Relaxed structures: In0.875Al0.125As0.6875P0.3125/InAs0.375P0.625 on InP(001)

Each layer is strained to the substrate's lattice, and an alloy is one quasirandom cell.

A superlattice of the two layers (Al3As26In45P22), relaxed in r2SCAN:
96
Lattice="8.3226 0 0 0 8.3226 0 0 0 36.2847" pbc="T T T"
In 0.014 4.231 0.847
In 4.155 4.191 0.84
In 4.194 8.3 0.814
In 8.299 8.257 0.858
P 6.238 4.177 2.284
P 6.22 8.301 2.33
P 2.095 4.28 2.355
As 2.114 8.201 2.4
In 6.214 2.097 3.738
In 2.108 2.138 3.76
Al 2.152 6.17 3.811
In 6.179 6.216 3.795
As 0.099 6.228 5.166
As 8.315 2.085 5.257
P 4.065 6.129 5.27
As 4.168 2.182 5.367
Al 4.144 4.231 6.737
In 4.14 8.25 6.739
In 0.006 4.183 6.779
In 0.016 8.294 6.759
As 2.186 4.184 8.226
As 6.13 4.197 8.201
As 2.08 8.31 8.331
As 6.238 8.301 8.302
In 2.105 2.114 9.823
In 6.216 2.12 9.811
In 2.056 6.216 9.869
In 6.268 6.213 9.861
As 0.005 2.118 11.379
As 4.156 2.103 11.423
P 0 6.21 11.359
As 4.165 6.231 11.393
In 0.028 4.225 12.949
In 4.175 8.312 12.941
In 8.315 8.267 12.862
In 4.14 4.187 12.993
P 6.254 4.176 14.393
P 6.263 8.307 14.37
P 2.077 4.276 14.504
As 2.066 8.212 14.487
In 6.255 2.075 15.815
In 2.072 2.12 15.892
Al 2.124 6.198 15.923
In 6.21 6.246 15.865
As 0.084 6.232 17.313
P 4.082 6.235 17.299
As 4.191 2.082 17.405
As 8.295 2.084 17.422
In 4.193 4.233 18.891
In 8.283 4.192 18.939
In 4.179 8.245 18.879
In 8.297 8.287 18.925
As 2.088 4.181 20.444
P 6.228 4.199 20.428
As 2.088 8.298 20.447
P 6.228 8.279 20.407
In 6.227 2.071 21.854
In 2.092 2.079 21.977
In 2.043 6.238 22.038
In 6.271 6.245 21.952
As 4.193 2.077 23.506
As 8.288 2.078 23.477
As 4.18 6.242 23.523
P 8.296 6.242 23.499
In 8.311 4.2 25.014
In 8.312 8.281 25.017
In 4.167 0.001 25.083
In 4.168 4.157 25.08
P 2.059 4.174 26.517
P 6.259 4.174 26.524
P 2.059 8.308 26.519
P 6.259 8.308 26.525
In 2.032 2.08 27.977
In 6.284 2.081 27.964
In 2.078 6.241 28.025
In 6.244 6.24 28.011
As 4.168 2.08 29.493
P 8.31 2.08 29.486
P 4.173 6.242 29.494
P 8.312 6.242 29.491
In 8.28 0.003 30.958
In 4.203 4.205 31.018
In 8.287 4.158 30.955
In 4.209 8.278 31.018
As 2.06 4.173 32.511
P 6.27 4.164 32.504
As 2.061 8.311 32.503
P 6.268 8.32 32.517
In 6.263 2.088 33.995
In 6.307 6.235 33.991
In 2.07 2.075 34.054
In 2.019 6.247 34.087
As 4.19 6.237 35.521
As 4.176 2.09 35.577
As 8.318 2.079 35.631
P 8.296 6.246 35.583
